Relaxed surfaces of Zr5Ga3Ag (P63/mcm)

Miller indices refer to the conventional cell with roughly a = 8.4 Å, c = 5.8 Å. A slab's termination, or an adsorbate's site, needn't be the most stable one. Unless it was free, the lattice is the bulk crystal's, which may come from another functional.

A (10-10) slab (4 Ag, 12 Ga and 20 Zr atoms), relaxed in r2SCAN with the first 12 atoms held:
36
Lattice="5.7399 0 0 0 8.4139 0 0 0 27.33" pbc="T T F"
Ga 4.305 1.192 12.543
Zr 1.435 1.617 12.543
Ag 0 4.207 12.543
Ag 2.87 4.207 12.543
Zr 4.305 6.797 12.543
Ga 1.435 7.222 12.543
Zr 4.305 2.912 14.787
Zr 1.435 5.502 14.787
Zr 0 0 14.972
Zr 2.87 0 14.972
Ga 1.435 2.7 15.154
Ga 4.305 5.714 15.154
Zr 1.435 1.214 7.547
Zr 4.305 7.2 7.547
Ga 4.305 1.557 7.806
Zr 0 4.207 7.76
Zr 2.87 4.207 7.76
Ga 1.435 6.857 7.806
Ga 1.435 2.685 9.939
Ga 4.305 5.728 9.939
Zr 0 0 10.065
Zr 2.87 0 10.065
Zr 4.305 2.926 10.282
Zr 1.435 5.488 10.282
Ga 4.305 1.514 17.226
Ga 1.435 6.9 17.226
Zr 0 4.207 17.411
Zr 2.87 4.207 17.411
Zr 1.435 1.268 17.581
Zr 4.305 7.146 17.581
Ag 0 0 19.792
Ag 2.87 0 19.792
Zr 4.305 2.752 19.764
Ga 1.435 2.931 19.78
Ga 4.305 5.483 19.78
Zr 1.435 5.662 19.764

A (10-11) slab (6 Ag, 18 Ga and 30 Zr atoms), relaxed in r2SCAN with the first 20 atoms held:
54
Lattice="8.4139 0 0 4.2069 9.2759 0 0 0 28.266" pbc="T T F"
Zr 9.709 7.978 11.748
Ag 8.414 5.328 12.009
Zr 7.119 2.678 12.27
Ga 1.507 2.389 12.497
Zr 4.207 9.012 12.76
Ga 3.015 6.216 13.136
Zr 5.824 6.216 13.136
Zr 4.207 3.42 13.512
Ga 5.714 0.767 13.775
Zr 2.912 0.478 14.003
Ag 8.414 7.104 14.263
Zr 9.709 4.453 14.524
Ga 6.907 4.165 14.752
Zr 8.414 1.512 15.015
Ga 5.399 7.992 15.391
Zr 11.004 7.992 15.391
Zr 4.207 5.196 15.766
Ga 2.7 2.543 16.03
Zr 5.502 2.254 16.257
Ag 8.414 8.88 16.518
Ag 1.395 1.237 7.24
Zr 11.664 8.746 7.992
Ag 9.385 3.863 8.437
Zr 4.297 5.236 8.361
Ga 5.933 7.963 8.432
Ga 3.524 2.556 8.651
Zr 6.393 2.704 8.787
Zr 8.565 9.026 8.919
Ga 10.132 6.589 9.007
Zr 7.361 5.834 9.494
Zr 1.136 1.235 9.956
Ga 6.885 0.577 10.387
Zr 4.201 7.168 10.544
Zr 2.461 4.459 10.843
Ga 5.335 4.361 10.885
Zr 4.204 1.597 11.276
Ga 6.855 8.27 11.277
Zr 7.23 6.325 16.835
Zr 8.439 3.359 17.243
Ga 10.036 5.929 17.277
Ga 7.312 0.571 17.623
Zr 1.779 0.488 17.699
Zr 4.254 7.06 17.962
Ga 5.763 4.389 18.103
Zr 3.1 3.698 18.641
Zr 9.506 8.378 19.03
Ga 6.729 7.627 19.537
Zr 8.279 5.193 19.616
Zr 6.309 2.234 19.682
Ga 9.157 2.392 19.837
Ag 3.291 1.07 20.043
Ga 10.917 6.178 20.032
Zr 4.161 8.989 20.151
Zr 5.184 5.476 20.493

A (0001) slab (8 Ag, 24 Ga and 40 Zr atoms), relaxed in r2SCAN:
72
Lattice="8.4139 0 0 0 14.5733 0 0 0 26.4798" pbc="T T F"
Ag 8.307 0.21 7.607
Zr 4.344 12.163 7.65
Zr 0.126 9.678 7.656
Ga 5.893 10.058 8.738
Ga 1.678 11.784 8.776
Zr 2.693 4.897 8.932
Ga 1.123 7.306 8.867
Ga 5.323 14.557 8.859
Zr 6.905 2.366 8.993
Ga 1.315 2.489 9.008
Ga 5.52 4.773 9.01
Zr 6.698 7.35 9.086
Zr 3.141 9.345 9.106
Zr 7.34 12.503 9.145
Zr 2.466 14.48 9.078
Ag 4.092 6.892 10.215
Zr 4.231 12.131 10.341
Ag 8.328 0.363 10.447
Zr 4.126 2.396 10.353
Zr 8.35 4.87 10.36
Zr 0.023 9.728 10.351
Zr 5.418 9.403 11.686
Ga 3.049 0.006 11.833
Ga 6.916 2.607 11.849
Ga 2.716 4.675 11.78
Zr 1.663 7.292 11.787
Ga 7.271 7.274 11.825
Ga 2.639 9.97 11.772
Ga 6.844 11.889 11.822
Zr 1.213 12.446 11.756
Zr 5.847 14.563 11.804
Zr 1.334 2.26 11.915
Zr 5.545 5.035 11.865
Ag 4.232 7.271 13.159
Zr 8.379 9.728 13.216
Zr 4.163 12.134 13.213
Zr 4.242 2.442 13.264
Zr 0.044 4.848 13.267
Ag 8.389 14.557 13.321
Ga 1.158 7.293 14.647
Zr 2.873 9.547 14.565
Ga 5.705 9.894 14.631
Zr 7.076 12.322 14.615
Zr 2.543 0.005 14.693
Ga 1.568 2.684 14.708
Ga 5.777 4.602 14.657
Zr 2.994 5.16 14.724
Zr 6.774 7.276 14.676
Ga 1.491 11.961 14.7
Ga 5.35 14.56 14.655
Zr 7.203 2.116 14.794
Ag 4.293 7.65 16.033
Zr 4.184 2.441 16.129
Zr 8.39 4.844 16.139
Zr 0.081 9.683 16.126
Zr 4.27 12.156 16.12
Ag 0.115 14.179 16.265
Zr 5.281 5.216 17.334
Zr 5.923 0.063 17.394
Zr 1.066 2.058 17.374
Zr 1.741 7.193 17.402
Zr 5.716 9.653 17.487
Ga 2.892 9.776 17.471
Ga 7.101 12.06 17.47
Zr 1.514 12.184 17.548
Ga 3.084 0.019 17.612
Ga 7.298 7.27 17.621
Ga 6.728 2.771 17.742
Ga 2.529 4.498 17.704
Zr 4.081 2.391 18.824
Zr 8.277 4.877 18.83
Ag 4.314 7.496 18.872

A (11-22) slab (10 Ag, 30 Ga and 50 Zr atoms), relaxed in r2SCAN:
90
Lattice="10.1853 0 0 0 14.5733 0 0 0 25.5104" pbc="T T F"
Ag 8.227 7.287 7.358
Ag 3.774 0 7.506
Ga 6.477 0 7.734
Zr 1.603 1.954 7.747
Ga 6.124 4.647 7.668
Ga 6.124 9.926 7.668
Zr 1.603 12.619 7.747
Zr 8.212 2.359 8.032
Zr 3.121 4.84 8.004
Zr 3.121 9.733 8.004
Zr 8.212 12.214 8.032
Ga 0.282 4.432 8.126
Ga 0.282 10.141 8.126
Zr 0.82 7.287 8.227
Zr 5.573 7.287 8.367
Ga 9.972 0 8.462
Zr 5.079 2.306 8.567
Zr 5.079 12.267 8.567
Zr 8.148 5.194 9.558
Ga 3.159 7.287 9.639
Zr 8.148 9.38 9.558
Ga 2.767 2.75 10.116
Ga 2.767 11.823 10.116
Zr 7.855 0 10.249
Zr 2.086 0 10.314
Ag 5.009 0 10.313
Zr 9.974 2.429 10.334
Zr 9.974 12.144 10.334
Zr 4.845 4.891 10.402
Zr 4.845 9.682 10.402
Ga 6.982 2.736 10.698
Zr 1.582 5.224 10.737
Ag 9.641 7.287 10.746
Zr 1.582 9.349 10.737
Ga 6.982 11.838 10.698
Ga 6.767 7.287 10.91
Ga 10.028 0 12.296
Zr 4.602 2.187 12.266
Zr 4.353 7.287 12.261
Zr 4.602 12.386 12.266
Ga 9.485 4.671 12.387
Ga 9.485 9.902 12.387
Ag 6.469 0 12.755
Zr 1.377 2.497 12.755
Zr 6.469 4.857 12.755
Ag 1.377 7.287 12.755
Zr 6.469 9.716 12.755
Zr 1.377 12.076 12.755
Ga 3.454 4.671 13.124
Ga 3.454 9.902 13.124
Ga 2.911 0 13.214
Zr 8.337 2.187 13.245
Zr 8.586 7.287 13.249
Zr 8.337 12.386 13.245
Ga 6.172 7.287 14.601
Ga 5.957 2.736 14.812
Zr 1.171 5.224 14.773
Ag 3.298 7.287 14.764
Zr 1.171 9.349 14.773
Ga 5.957 11.838 14.812
Zr 8.093 4.891 15.108
Zr 8.093 9.682 15.108
Zr 0.667 0 15.196
Ag 7.93 0 15.198
Zr 2.965 2.429 15.177
Zr 2.965 12.144 15.177
Zr 5.084 0 15.261
Ga 10.171 2.75 15.394
Ga 10.171 11.823 15.394
Ga 9.779 7.287 15.871
Zr 4.791 5.194 15.953
Zr 4.791 9.38 15.953
Zr 7.86 2.306 16.943
Zr 7.86 12.267 16.943
Ga 2.967 0 17.048
Zr 7.365 7.287 17.143
Zr 1.934 7.287 17.283
Ga 2.472 4.432 17.384
Ga 2.472 10.141 17.384
Zr 4.727 2.359 17.478
Zr 9.818 4.84 17.507
Zr 9.818 9.733 17.507
Zr 4.727 12.214 17.478
Ga 6.461 0 17.777
Zr 1.151 1.954 17.763
Ga 6.815 4.647 17.843
Ga 6.815 9.926 17.843
Zr 1.151 12.619 17.763
Ag 9.165 0 18.004
Ag 4.712 7.287 18.152
